Relaxed structures from a DFT study of these cases:
- MoO2Br2 adsorbed on a full inhibitor layer of acetic acid (bound by AcOH → C2H3O2* + ½ H2; 5.6 per nm²) on bare TiN(100)
- the reaction [C2H3O2]* + MoO2Br2 → Br* + [C2H3O2]MoO2Br* at a full inhibitor layer of acetic acid (bound by AcOH → C2H3O2* + ½ H2; 5.6 per nm²) on bare TiN(100)
- MoO2Br2 adsorbed on a full inhibitor layer of acetic acid (bound by AcOH → C2H3O2* + ½ H2; 5.6 per nm²), less one molecule per cell, on bare TiN(100)
- the reaction MoO2Br2 → MoO2Br* + Br* at a full inhibitor layer of acetic acid (bound by AcOH → C2H3O2* + ½ H2; 5.6 per nm²), less one molecule per cell, on bare TiN(100)
- the reaction [C2H3O2]* + MoO2Br2 → Br* + [C2H3O2]MoO2Br* at a full inhibitor layer of acetic acid (bound by AcOH → C2H3O2* + ½ H2; 5.6 per nm²), less one molecule per cell, on bare TiN(100)

They can include metastable forms and reference structures, such as a clean host or a free molecule. Learned potentials proposed many of the starting structures, and made any amorphous part.

A slab (Br2C20H30MoN80O22Ti80), relaxed in r2SCAN+rVV10 with the first 80 atoms held:
235
Lattice="13.3585 0 0 0 13.3585 0 0 0 30" pbc="T T F"
N 0 0 6
N 6.679 0 6
Ti 4.676 0.668 6
Ti 11.355 0.668 6
N 2.672 1.336 6
N 9.351 1.336 6
Ti 0.668 2.004 6
Ti 7.347 2.004 6
N 5.343 2.672 6
N 12.023 2.672 6
Ti 3.34 3.34 6
Ti 10.019 3.34 6
N 1.336 4.008 6
N 8.015 4.008 6
Ti 6.011 4.676 6
Ti 12.691 4.676 6
N 4.008 5.343 6
N 10.687 5.343 6
Ti 2.004 6.011 6
Ti 8.683 6.011 6
N 0 6.679 6
N 6.679 6.679 6
Ti 4.676 7.347 6
Ti 11.355 7.347 6
N 2.672 8.015 6
N 9.351 8.015 6
Ti 0.668 8.683 6
Ti 7.347 8.683 6
N 5.343 9.351 6
N 12.023 9.351 6
Ti 3.34 10.019 6
Ti 10.019 10.019 6
N 1.336 10.687 6
N 8.015 10.687 6
Ti 6.011 11.355 6
Ti 12.691 11.355 6
N 4.008 12.023 6
N 10.687 12.023 6
Ti 2.004 12.691 6
Ti 8.683 12.691 6
Ti 0 0 8.112
Ti 6.679 0 8.112
N 4.676 0.668 8.112
N 11.355 0.668 8.112
Ti 2.672 1.336 8.112
Ti 9.351 1.336 8.112
N 0.668 2.004 8.112
N 7.347 2.004 8.112
Ti 5.343 2.672 8.112
Ti 12.023 2.672 8.112
N 3.34 3.34 8.112
N 10.019 3.34 8.112
Ti 1.336 4.008 8.112
Ti 8.015 4.008 8.112
N 6.011 4.676 8.112
N 12.691 4.676 8.112
Ti 4.008 5.343 8.112
Ti 10.687 5.343 8.112
N 2.004 6.011 8.112
N 8.683 6.011 8.112
Ti 0 6.679 8.112
Ti 6.679 6.679 8.112
N 4.676 7.347 8.112
N 11.355 7.347 8.112
Ti 2.672 8.015 8.112
Ti 9.351 8.015 8.112
N 0.668 8.683 8.112
N 7.347 8.683 8.112
Ti 5.343 9.351 8.112
Ti 12.023 9.351 8.112
N 3.34 10.019 8.112
N 10.019 10.019 8.112
Ti 1.336 10.687 8.112
Ti 8.015 10.687 8.112
N 6.011 11.355 8.112
N 12.691 11.355 8.112
Ti 4.008 12.023 8.112
Ti 10.687 12.023 8.112
N 2.004 12.691 8.112
N 8.683 12.691 8.112
Ti 4.669 0.667 10.222
Ti 11.352 0.664 10.224
Ti 0.66 2 10.231
Ti 7.356 1.996 10.212
N 5.345 2.669 10.244
Ti 3.337 3.342 10.217
Ti 10.02 3.341 10.224
N 8.014 4.004 10.249
Ti 6.01 4.677 10.203
Ti 12.691 4.677 10.232
N 4.007 5.348 10.25
Ti 2.001 6.011 10.221
Ti 8.682 6.006 10.219
N 6.674 6.68 10.249
Ti 11.362 7.348 10.223
Ti 4.665 7.36 10.221
Ti 0.672 8.687 10.237
Ti 7.347 8.679 10.222
Ti 3.343 10.027 10.248
Ti 10.018 10.011 10.219
Ti 6.005 11.354 10.22
Ti 12.696 11.362 10.241
Ti 2.014 12.696 10.241
Ti 8.689 12.684 10.228
N 6.681 13.356 10.246
N 0.004 -0.001 10.263
N 2.669 1.341 10.258
N 9.355 1.332 10.258
N 12.02 2.673 10.26
N 1.333 4.006 10.258
N 10.688 5.344 10.256
N 0.002 6.68 10.258
N 2.668 8.021 10.266
N 9.352 8.008 10.254
N 5.343 9.353 10.26
N 12.025 9.354 10.258
N 1.34 10.692 10.263
N 8.014 10.684 10.254
N 4.008 12.025 10.272
N 10.688 12.017 10.258
N 6.01 4.674 12.229
N 6.016 11.355 12.245
N 11.348 0.645 12.276
N 4.668 0.701 12.285
N 0.646 2.009 12.294
N 7.363 1.978 12.272
Ti 5.347 2.673 12.344
N 3.372 3.362 12.277
N 9.998 3.367 12.277
N 2.016 5.981 12.269
N 8.65 5.992 12.29
N 4.66 7.373 12.283
N 11.377 7.356 12.29
N 7.36 8.645 12.281
N 0.658 8.705 12.305
N 9.988 9.996 12.266
Ti 1.36 10.706 12.333
N 12.706 11.359 12.302
Ti 6.698 0.005 12.351
Ti 13.355 0.004 12.377
Ti 9.361 1.317 12.377
Ti 2.671 1.351 12.378
Ti 12.014 2.677 12.37
Ti 1.334 4.003 12.381
Ti 8.001 4.001 12.355
N 12.69 4.675 12.351
Ti 4.019 5.34 12.356
Ti 10.68 5.349 12.367
Ti 6.671 6.672 12.356
Ti 13.357 6.683 12.379
Ti 2.664 8.011 12.393
Ti 9.343 7.99 12.365
Ti 5.335 9.358 12.383
Ti 12.027 9.36 12.375
N 3.353 10.022 12.374
Ti 8.013 10.676 12.366
Ti 10.686 12.007 12.375
Ti 4.027 12.051 12.413
N 2.023 12.707 12.353
N 8.687 12.683 12.358
O 5.66 2.803 14.349
O 6.435 13.246 14.327
O 13.228 0.092 14.381
O 9.64 1.599 14.387
O 2.611 1.736 14.366
O 11.633 2.63 14.374
O 1.573 3.723 14.383
O 7.661 3.82 14.378
O 4.336 5.516 14.368
O 10.511 5.663 14.377
O 6.331 6.547 14.37
O 0.325 6.781 14.366
O 2.383 7.67 14.375
O 9.488 7.664 14.39
O 5.724 9.456 14.383
O 11.723 9.598 14.364
O 7.739 10.442 14.366
O 10.758 11.622 14.379
O 4.426 12.255 14.429
C 10.541 2.31 14.925
C 6.678 3.259 14.945
C 5.287 6.121 14.947
C 6.794 9.828 14.948
C 11.137 10.557 14.948
C 2.183 2.769 14.955
C 10.046 6.683 14.964
C 1.392 7.135 14.953
C 5.465 12.741 14.967
Br 1.36 10.504 15.127
C 13.35 0.05 15.611
H 11.244 0.064 15.968
H 9.544 3.666 16.141
O 1.146 13.309 16.171
C 10.262 2.856 16.291
C 2.446 2.898 16.423
C 6.724 3.092 16.434
C 5.148 6.384 16.414
C 1.496 6.866 16.417
H 7.441 8.493 16.408
C 6.984 9.487 16.391
C 10.863 10.393 16.41
C 12.172 0.18 16.519
H 3.305 3.567 16.529
H 2.115 5.973 16.534
C 10.219 6.748 16.452
H 4.617 7.336 16.518
H 10.224 9.517 16.528
C 5.591 12.735 16.455
H 7.26 2.161 16.637
H 11.153 7.283 16.642
H 11.165 3.259 16.743
H 6.636 12.845 16.736
H 5.72 2.999 16.843
H 0.515 6.671 16.843
H 10.363 11.267 16.818
H 5.019 0.216 16.856
H 2.681 1.934 16.869
H 9.798 2.104 16.927
H 1.598 3.366 16.921
H 7.267 3.909 16.906
H 4.552 5.612 16.897
H 10.307 5.752 16.877
H 6.122 6.478 16.89
H 9.407 7.303 16.919
H 1.991 7.695 16.922
H 6.03 9.44 16.912
H 7.663 10.189 16.869
H 11.798 10.201 16.941
H 5.162 11.83 16.882
H 12.224 1.166 16.985
Mo 1.939 11.865 17.326
H 12.245 12.808 17.324
Br 3.381 9.893 17.899
O 2.973 13.014 18.023
O 0.634 11.593 18.361

A slab (C20H30N80O20Ti80), relaxed in r2SCAN+rVV10 with the first 80 atoms held:
230
Lattice="13.3585 0 0 0 13.3585 0 0 0 25" pbc="T T F"
N 0 0 6
N 6.679 0 6
Ti 4.676 0.668 6
Ti 11.355 0.668 6
N 2.672 1.336 6
N 9.351 1.336 6
Ti 0.668 2.004 6
Ti 7.347 2.004 6
N 5.343 2.672 6
N 12.023 2.672 6
Ti 3.34 3.34 6
Ti 10.019 3.34 6
N 1.336 4.008 6
N 8.015 4.008 6
Ti 6.011 4.676 6
Ti 12.691 4.676 6
N 4.008 5.343 6
N 10.687 5.343 6
Ti 2.004 6.011 6
Ti 8.683 6.011 6
N 0 6.679 6
N 6.679 6.679 6
Ti 4.676 7.347 6
Ti 11.355 7.347 6
N 2.672 8.015 6
N 9.351 8.015 6
Ti 0.668 8.683 6
Ti 7.347 8.683 6
N 5.343 9.351 6
N 12.023 9.351 6
Ti 3.34 10.019 6
Ti 10.019 10.019 6
N 1.336 10.687 6
N 8.015 10.687 6
Ti 6.011 11.355 6
Ti 12.691 11.355 6
N 4.008 12.023 6
N 10.687 12.023 6
Ti 2.004 12.691 6
Ti 8.683 12.691 6
Ti 0 0 8.112
Ti 6.679 0 8.112
N 4.676 0.668 8.112
N 11.355 0.668 8.112
Ti 2.672 1.336 8.112
Ti 9.351 1.336 8.112
N 0.668 2.004 8.112
N 7.347 2.004 8.112
Ti 5.343 2.672 8.112
Ti 12.023 2.672 8.112
N 3.34 3.34 8.112
N 10.019 3.34 8.112
Ti 1.336 4.008 8.112
Ti 8.015 4.008 8.112
N 6.011 4.676 8.112
N 12.691 4.676 8.112
Ti 4.008 5.343 8.112
Ti 10.687 5.343 8.112
N 2.004 6.011 8.112
N 8.683 6.011 8.112
Ti 0 6.679 8.112
Ti 6.679 6.679 8.112
N 4.676 7.347 8.112
N 11.355 7.347 8.112
Ti 2.672 8.015 8.112
Ti 9.351 8.015 8.112
N 0.668 8.683 8.112
N 7.347 8.683 8.112
Ti 5.343 9.351 8.112
Ti 12.023 9.351 8.112
N 3.34 10.019 8.112
N 10.019 10.019 8.112
Ti 1.336 10.687 8.112
Ti 8.015 10.687 8.112
N 6.011 11.355 8.112
N 12.691 11.355 8.112
Ti 4.008 12.023 8.112
Ti 10.687 12.023 8.112
N 2.004 12.691 8.112
N 8.683 12.691 8.112
Ti 4.677 0.674 10.224
Ti 11.354 0.663 10.227
Ti 0.66 2.007 10.226
Ti 7.358 1.994 10.222
Ti 3.34 3.346 10.223
Ti 10.023 3.339 10.229
Ti 6.011 4.676 10.208
Ti 12.691 4.675 10.243
Ti 2 6.012 10.229
Ti 8.683 6.005 10.222
N 6.675 6.679 10.249
Ti 11.363 7.343 10.226
Ti 4.665 7.357 10.222
Ti 0.669 8.688 10.229
Ti 7.346 8.678 10.224
Ti 3.34 10.024 10.235
Ti 10.012 10.01 10.221
Ti 6.011 11.355 10.217
Ti 12.691 11.354 10.218
Ti 2.011 12.7 10.221
Ti 8.682 12.685 10.235
N 0.002 0 10.254
N 2.671 1.344 10.254
N 9.356 1.331 10.26
N 5.348 2.672 10.25
N 12.02 2.672 10.262
N 1.334 4.008 10.261
N 8.016 4.002 10.251
N 4.006 5.349 10.251
N 10.689 5.343 10.26
N 0.002 6.68 10.262
N 2.667 8.02 10.26
N 9.352 8.007 10.254
N 5.342 9.353 10.256
N 12.021 9.35 10.254
N 1.339 10.693 10.256
N 8.014 10.683 10.254
N 4.009 12.026 10.254
N 10.684 12.017 10.255
N 6.681 13.357 10.256
N 6.011 4.675 12.238
N 6.011 11.355 12.247
N 12.69 11.355 12.249
N 11.367 0.632 12.297
N 4.669 0.705 12.286
N 0.646 1.992 12.296
N 7.364 1.974 12.287
N 3.372 3.359 12.294
N 10.006 3.36 12.295
N 2.017 5.992 12.293
N 8.652 5.993 12.295
N 4.658 7.377 12.287
N 11.378 7.358 12.295
N 7.354 8.646 12.288
N 0.656 8.718 12.298
N 9.989 9.994 12.283
N 2.034 12.716 12.285
Ti 9.359 1.317 12.376
Ti 2.679 1.359 12.363
Ti 5.357 2.68 12.354
Ti 12.014 2.67 12.381
Ti 1.334 4.002 12.375
Ti 8.013 4.003 12.354
N 12.691 4.675 12.372
Ti 4.011 5.349 12.354
Ti 10.686 5.348 12.375
Ti 0.009 6.682 12.379
Ti 6.668 6.671 12.353
Ti 2.663 8.036 12.376
Ti 9.342 7.991 12.364
Ti 5.34 9.357 12.367
Ti 12.022 9.359 12.362
N 3.341 10.031 12.367
Ti 1.342 10.705 12.367
Ti 8.011 10.671 12.363
Ti 4.012 12.038 12.364
Ti 10.681 12.005 12.365
N 8.681 12.679 12.366
Ti 0.001 13.352 12.362
Ti 6.684 13.352 12.368
O 9.684 1.481 14.391
O 2.564 1.689 14.396
O 11.697 2.482 14.39
O 5.695 2.814 14.387
O 1.546 3.696 14.387
O 7.71 3.812 14.371
O 4.318 5.538 14.379
O 10.503 5.67 14.389
O 6.33 6.542 14.378
O 0.329 6.856 14.391
O 9.485 7.676 14.394
O 2.344 7.856 14.392
O 5.691 9.489 14.386
O 11.819 9.65 14.379
O 7.721 10.456 14.38
O 1.215 11.053 14.381
O 10.805 11.656 14.383
O 4.297 12.263 14.379
O 0.2 13.057 14.377
O 6.326 13.231 14.388
C 10.692 1.98 14.969
C 2.105 2.722 14.965
C 6.743 3.24 14.951
C 5.288 6.113 14.951
C 10.009 6.677 14.968
C 1.349 7.331 14.969
C 6.736 9.913 14.957
C 11.234 10.615 14.954
C 0.78 12.091 14.953
C 5.27 12.829 14.955
C 6.878 3.02 16.431
C 5.175 6.339 16.431
C 6.831 9.732 16.445
C 11 10.487 16.432
C 1.004 12.21 16.433
C 5.14 13.072 16.431
H 4.622 0.67 16.547
C 10.679 2.007 16.47
C 2.278 2.829 16.453
C 10.087 6.711 16.468
C 1.402 7.225 16.465
H 7.396 2.066 16.561
H 3.227 3.345 16.628
H 4.688 7.309 16.565
H 7.282 8.751 16.618
H 10.105 9.872 16.557
H 1.946 12.748 16.565
H 1.92 6.292 16.706
H 10.976 7.289 16.735
H 10.174 2.926 16.779
H 10.118 1.16 16.859
H 2.328 1.845 16.915
H 11.694 2.025 16.86
H 5.903 2.951 16.909
H 1.478 3.426 16.888
H 7.484 3.804 16.881
H 4.552 5.577 16.895
H 10.193 5.707 16.871
H 6.159 6.379 16.895
H 0.399 7.177 16.884
H 9.218 7.216 16.886
H 1.97 8.052 16.887
H 5.842 9.738 16.898
H 11.834 9.974 16.909
H 7.473 10.492 16.884
H 1.103 11.227 16.889
H 10.823 11.461 16.883
H 4.535 12.294 16.895
H 0.208 12.788 16.898
H 6.117 13.146 16.902

A slab (Br2C18H27MoN80O20Ti80), relaxed in r2SCAN+rVV10 with the first 80 atoms held:
228
Lattice="13.3585 0 0 0 13.3585 0 0 0 25" pbc="T T F"
N 0 0 6
N 6.679 0 6
Ti 4.676 0.668 6
Ti 11.355 0.668 6
N 2.672 1.336 6
N 9.351 1.336 6
Ti 0.668 2.004 6
Ti 7.347 2.004 6
N 5.343 2.672 6
N 12.023 2.672 6
Ti 3.34 3.34 6
Ti 10.019 3.34 6
N 1.336 4.008 6
N 8.015 4.008 6
Ti 6.011 4.676 6
Ti 12.691 4.676 6
N 4.008 5.343 6
N 10.687 5.343 6
Ti 2.004 6.011 6
Ti 8.683 6.011 6
N 0 6.679 6
N 6.679 6.679 6
Ti 4.676 7.347 6
Ti 11.355 7.347 6
N 2.672 8.015 6
N 9.351 8.015 6
Ti 0.668 8.683 6
Ti 7.347 8.683 6
N 5.343 9.351 6
N 12.023 9.351 6
Ti 3.34 10.019 6
Ti 10.019 10.019 6
N 1.336 10.687 6
N 8.015 10.687 6
Ti 6.011 11.355 6
Ti 12.691 11.355 6
N 4.008 12.023 6
N 10.687 12.023 6
Ti 2.004 12.691 6
Ti 8.683 12.691 6
Ti 0 0 8.112
Ti 6.679 0 8.112
N 4.676 0.668 8.112
N 11.355 0.668 8.112
Ti 2.672 1.336 8.112
Ti 9.351 1.336 8.112
N 0.668 2.004 8.112
N 7.347 2.004 8.112
Ti 5.343 2.672 8.112
Ti 12.023 2.672 8.112
N 3.34 3.34 8.112
N 10.019 3.34 8.112
Ti 1.336 4.008 8.112
Ti 8.015 4.008 8.112
N 6.011 4.676 8.112
N 12.691 4.676 8.112
Ti 4.008 5.343 8.112
Ti 10.687 5.343 8.112
N 2.004 6.011 8.112
N 8.683 6.011 8.112
Ti 0 6.679 8.112
Ti 6.679 6.679 8.112
N 4.676 7.347 8.112
N 11.355 7.347 8.112
Ti 2.672 8.015 8.112
Ti 9.351 8.015 8.112
N 0.668 8.683 8.112
N 7.347 8.683 8.112
Ti 5.343 9.351 8.112
Ti 12.023 9.351 8.112
N 3.34 10.019 8.112
N 10.019 10.019 8.112
Ti 1.336 10.687 8.112
Ti 8.015 10.687 8.112
N 6.011 11.355 8.112
N 12.691 11.355 8.112
Ti 4.008 12.023 8.112
Ti 10.687 12.023 8.112
N 2.004 12.691 8.112
N 8.683 12.691 8.112
Ti 4.675 0.671 10.217
Ti 0.658 2.007 10.23
Ti 7.363 1.994 10.224
N 5.347 2.671 10.241
Ti 3.338 3.347 10.214
Ti 6.015 4.675 10.209
Ti 12.688 4.672 10.243
Ti 2.001 6.014 10.225
Ti 8.685 5.999 10.226
Ti 11.361 7.343 10.227
Ti 4.666 7.358 10.222
Ti 0.667 8.692 10.224
Ti 7.347 8.673 10.223
Ti 3.341 10.022 10.232
Ti 10.012 10.012 10.221
Ti 6.011 11.353 10.216
Ti 12.688 11.361 10.219
Ti 2.009 12.699 10.22
Ti 8.685 12.691 10.235
N -0.001 0.003 10.262
Ti 11.351 0.673 10.252
N 2.671 1.344 10.252
N 9.355 1.332 10.26
N 12.021 2.672 10.259
Ti 10.024 3.331 10.255
N 1.334 4.01 10.259
N 8.018 3.999 10.263
N 4.008 5.349 10.25
N 10.688 5.339 10.266
N 0.002 6.681 10.26
N 6.676 6.677 10.251
N 2.667 8.021 10.258
N 9.352 8.005 10.257
N 5.343 9.352 10.255
N 12.02 9.353 10.257
N 1.338 10.693 10.252
N 8.013 10.683 10.253
N 4.008 12.025 10.253
N 10.683 12.022 10.258
N 6.68 13.355 10.254
N 6.008 4.675 12.236
N 6.009 11.352 12.244
N 12.689 11.359 12.247
N 4.664 0.702 12.279
N 0.663 1.993 12.286
N 7.347 1.971 12.28
Ti 5.347 2.669 12.343
N 3.37 3.359 12.28
N 2.018 5.994 12.291
N 8.652 5.987 12.3
N 4.658 7.379 12.283
N 11.381 7.364 12.284
N 7.356 8.643 12.286
N 0.655 8.722 12.291
N 9.987 9.993 12.277
N 2.037 12.714 12.277
N 8.669 12.667 12.349
N 11.365 0.643 12.353
Ti 9.333 1.307 12.401
Ti 2.676 1.363 12.368
Ti 12.046 2.681 12.391
N 10.01 3.352 12.355
Ti 1.351 4.016 12.378
Ti 8.002 3.994 12.384
N 12.703 4.69 12.351
Ti 4.016 5.348 12.356
Ti 10.683 5.342 12.385
Ti 0.007 6.682 12.378
Ti 6.671 6.669 12.358
Ti 2.664 8.032 12.374
Ti 9.34 7.993 12.373
Ti 5.34 9.357 12.366
Ti 12.022 9.364 12.37
N 3.343 10.028 12.357
Ti 1.344 10.696 12.362
Ti 8.012 10.673 12.364
Ti 4.008 12.039 12.364
Ti 10.681 12.014 12.372
Ti 0.006 13.348 12.382
Ti 6.675 13.347 12.368
O 5.615 2.805 14.341
O 9.354 1.317 14.449
O 2.533 1.687 14.387
O 12.059 2.66 14.434
O 1.548 3.705 14.369
O 7.615 3.82 14.383
O 4.312 5.558 14.369
O 10.589 5.716 14.369
O 6.316 6.57 14.373
O 0.319 6.88 14.382
O 9.535 7.697 14.386
O 2.336 7.87 14.384
O 5.693 9.494 14.384
O 11.806 9.666 14.383
O 7.723 10.455 14.369
O 1.243 11.018 14.353
O 10.768 11.653 14.36
O 4.292 12.261 14.377
O 0.271 13.037 14.383
O 6.318 13.228 14.37
C 6.606 3.31 14.949
C 5.258 6.175 14.942
C 10.194 6.767 14.949
C 11.151 10.599 14.943
C 0.878 12.078 14.943
C 2.008 2.687 14.962
C 1.328 7.372 14.966
C 6.74 9.914 14.954
C 5.27 12.825 14.95
Mo 10.714 1.99 15.348
C 6.56 3.284 16.445
C 5.084 6.499 16.395
C 10.59 6.966 16.376
H 4.543 7.449 16.436
H 11.361 7.739 16.371
C 6.849 9.741 16.44
H 9.922 9.71 16.371
C 10.755 10.417 16.373
C 1.194 12.167 16.404
C 5.164 13.059 16.427
C 1.878 2.66 16.454
C 1.35 7.334 16.464
H 4.583 0.617 16.562
H 7.404 8.814 16.614
H 2.163 11.703 16.58
H 0.859 2.335 16.688
H 1.173 13.197 16.745
H 7.11 2.402 16.783
H 5.528 3.21 16.786
H 10.99 6.049 16.797
H 1.927 6.455 16.763
H 10.431 11.359 16.804
H 2.581 1.96 16.9
H 2.006 3.661 16.861
H 7.063 4.152 16.863
H 4.483 5.74 16.892
H 6.046 6.623 16.887
H 0.345 7.234 16.865
H 1.849 8.218 16.857
H 5.867 9.647 16.897
H 7.414 10.561 16.879
H 4.625 12.245 16.909
H 6.148 13.199 16.87
H 9.75 7.332 16.966
H 11.567 9.979 16.952
H 0.437 11.608 16.96
Br 11.559 0.486 17.081
Br 9.968 3.549 17.071

A slab (Br2C18H27MoN80O20Ti80, net moment 1.5 μB), relaxed in r2SCAN+rVV10 with the first 80 atoms held:
228
Lattice="13.3585 0 0 0 13.3585 0 0 0 25" pbc="T T F"
N 0 0 6
N 6.679 0 6
Ti 4.676 0.668 6
Ti 11.355 0.668 6
N 2.672 1.336 6
N 9.351 1.336 6
Ti 0.668 2.004 6
Ti 7.347 2.004 6
N 5.343 2.672 6
N 12.023 2.672 6
Ti 3.34 3.34 6
Ti 10.019 3.34 6
N 1.336 4.008 6
N 8.015 4.008 6
Ti 6.011 4.676 6
Ti 12.691 4.676 6
N 4.008 5.343 6
N 10.687 5.343 6
Ti 2.004 6.011 6
Ti 8.683 6.011 6
N 0 6.679 6
N 6.679 6.679 6
Ti 4.676 7.347 6
Ti 11.355 7.347 6
N 2.672 8.015 6
N 9.351 8.015 6
Ti 0.668 8.683 6
Ti 7.347 8.683 6
N 5.343 9.351 6
N 12.023 9.351 6
Ti 3.34 10.019 6
Ti 10.019 10.019 6
N 1.336 10.687 6
N 8.015 10.687 6
Ti 6.011 11.355 6
Ti 12.691 11.355 6
N 4.008 12.023 6
N 10.687 12.023 6
Ti 2.004 12.691 6
Ti 8.683 12.691 6
Ti 0 0 8.112
Ti 6.679 0 8.112
N 4.676 0.668 8.112
N 11.355 0.668 8.112
Ti 2.672 1.336 8.112
Ti 9.351 1.336 8.112
N 0.668 2.004 8.112
N 7.347 2.004 8.112
Ti 5.343 2.672 8.112
Ti 12.023 2.672 8.112
N 3.34 3.34 8.112
N 10.019 3.34 8.112
Ti 1.336 4.008 8.112
Ti 8.015 4.008 8.112
N 6.011 4.676 8.112
N 12.691 4.676 8.112
Ti 4.008 5.343 8.112
Ti 10.687 5.343 8.112
N 2.004 6.011 8.112
N 8.683 6.011 8.112
Ti 0 6.679 8.112
Ti 6.679 6.679 8.112
N 4.676 7.347 8.112
N 11.355 7.347 8.112
Ti 2.672 8.015 8.112
Ti 9.351 8.015 8.112
N 0.668 8.683 8.112
N 7.347 8.683 8.112
Ti 5.343 9.351 8.112
Ti 12.023 9.351 8.112
N 3.34 10.019 8.112
N 10.019 10.019 8.112
Ti 1.336 10.687 8.112
Ti 8.015 10.687 8.112
N 6.011 11.355 8.112
N 12.691 11.355 8.112
Ti 4.008 12.023 8.112
Ti 10.687 12.023 8.112
N 2.004 12.691 8.112
N 8.683 12.691 8.112
Ti 4.676 0.672 10.215
Ti 11.351 0.675 10.243
Ti 0.655 2.008 10.226
Ti 7.364 1.994 10.222
N 5.348 2.671 10.242
Ti 3.338 3.346 10.213
Ti 10.027 3.329 10.246
Ti 6.014 4.675 10.207
Ti 12.688 4.67 10.238
N 4.008 5.349 10.25
Ti 2.001 6.015 10.224
Ti 8.685 5.999 10.225
Ti 11.361 7.344 10.225
Ti 4.667 7.357 10.221
Ti 0.667 8.692 10.222
Ti 7.347 8.673 10.221
Ti 3.341 10.022 10.23
Ti 10.012 10.011 10.219
Ti 6.011 11.352 10.214
Ti 12.688 11.361 10.217
Ti 2.009 12.7 10.218
Ti 8.684 12.691 10.23
N -0.001 0.003 10.262
N 2.67 1.344 10.253
N 9.355 1.331 10.268
N 12.021 2.672 10.268
N 1.335 4.01 10.259
N 8.019 3.999 10.263
N 10.688 5.339 10.266
N 0.002 6.68 10.261
N 6.677 6.677 10.25
N 2.668 8.02 10.258
N 9.352 8.005 10.256
N 5.343 9.352 10.255
N 12.02 9.353 10.255
N 1.338 10.693 10.252
N 8.013 10.683 10.253
N 4.008 12.025 10.253
N 10.684 12.022 10.259
N 6.679 13.355 10.253
N 6.008 4.675 12.235
N 6.009 11.352 12.243
N 12.69 11.359 12.245
N 11.364 0.644 12.337
N 4.664 0.702 12.278
N 0.663 1.994 12.28
N 7.348 1.971 12.275
Ti 5.345 2.671 12.343
N 3.371 3.359 12.28
N 10.01 3.351 12.339
N 12.704 4.69 12.345
N 2.018 5.994 12.291
N 8.653 5.987 12.3
N 4.658 7.379 12.282
N 11.38 7.364 12.283
N 7.356 8.644 12.286
N 0.655 8.72 12.291
N 9.988 9.994 12.277
N 2.036 12.714 12.276
N 8.669 12.666 12.341
Ti 9.336 1.309 12.45
Ti 2.679 1.362 12.368
Ti 12.043 2.678 12.448
Ti 1.351 4.016 12.375
Ti 7.998 3.997 12.382
Ti 4.017 5.349 12.356
Ti 10.684 5.347 12.382
Ti 0.009 6.687 12.378
Ti 6.671 6.669 12.358
Ti 2.664 8.031 12.375
Ti 9.341 7.992 12.372
Ti 5.34 9.357 12.368
Ti 12.021 9.365 12.369
N 3.343 10.029 12.358
Ti 1.342 10.696 12.363
Ti 8.011 10.669 12.363
Ti 4.009 12.038 12.364
Ti 10.679 12.009 12.37
Ti 0.01 13.345 12.378
Ti 6.675 13.346 12.366
O 5.619 2.804 14.34
O 9.361 1.318 14.424
O 2.528 1.686 14.384
O 12.043 2.649 14.412
O 1.545 3.705 14.367
O 7.617 3.822 14.381
O 4.313 5.558 14.37
O 10.589 5.714 14.367
O 6.316 6.572 14.374
O 0.318 6.879 14.382
O 9.538 7.696 14.386
O 2.336 7.867 14.384
O 5.692 9.496 14.384
O 11.806 9.667 14.382
O 7.722 10.457 14.368
O 1.241 11.019 14.353
O 10.77 11.655 14.359
O 4.294 12.265 14.378
O 0.268 13.037 14.382
O 6.321 13.229 14.367
C 6.607 3.313 14.948
C 5.258 6.177 14.943
C 10.198 6.767 14.947
C 11.152 10.6 14.942
C 0.877 12.08 14.943
C 5.271 12.832 14.949
C 2.003 2.686 14.96
C 1.328 7.37 14.966
C 6.737 9.921 14.955
Mo 10.708 1.983 15.4
C 6.557 3.295 16.444
C 5.085 6.503 16.395
C 10.602 6.968 16.372
H 4.547 7.455 16.435
H 11.381 7.733 16.359
H 9.921 9.712 16.367
C 6.841 9.757 16.442
C 10.754 10.419 16.372
C 1.199 12.17 16.402
C 5.163 13.083 16.423
H 4.627 0.669 16.543
C 1.873 2.656 16.451
C 1.349 7.336 16.465
H 7.382 8.824 16.625
H 2.183 11.734 16.566
H 0.856 2.328 16.686
H 7.098 2.41 16.788
H 5.524 3.232 16.781
H 10.995 6.05 16.795
H 1.987 6.502 16.768
H 10.431 11.36 16.803
H 1.151 13.196 16.751
H 2.578 1.958 16.896
H 1.998 3.658 16.86
H 7.066 4.161 16.859
H 4.482 5.747 16.893
H 6.047 6.625 16.887
H 0.352 7.173 16.865
H 1.788 8.254 16.853
H 5.856 9.68 16.897
H 7.416 10.573 16.876
H 4.585 12.3 16.909
H 6.149 13.184 16.871
H 9.769 7.345 16.964
H 11.566 9.979 16.951
H 0.466 11.582 16.96
Br 11.578 0.478 17.126
Br 9.966 3.564 17.111
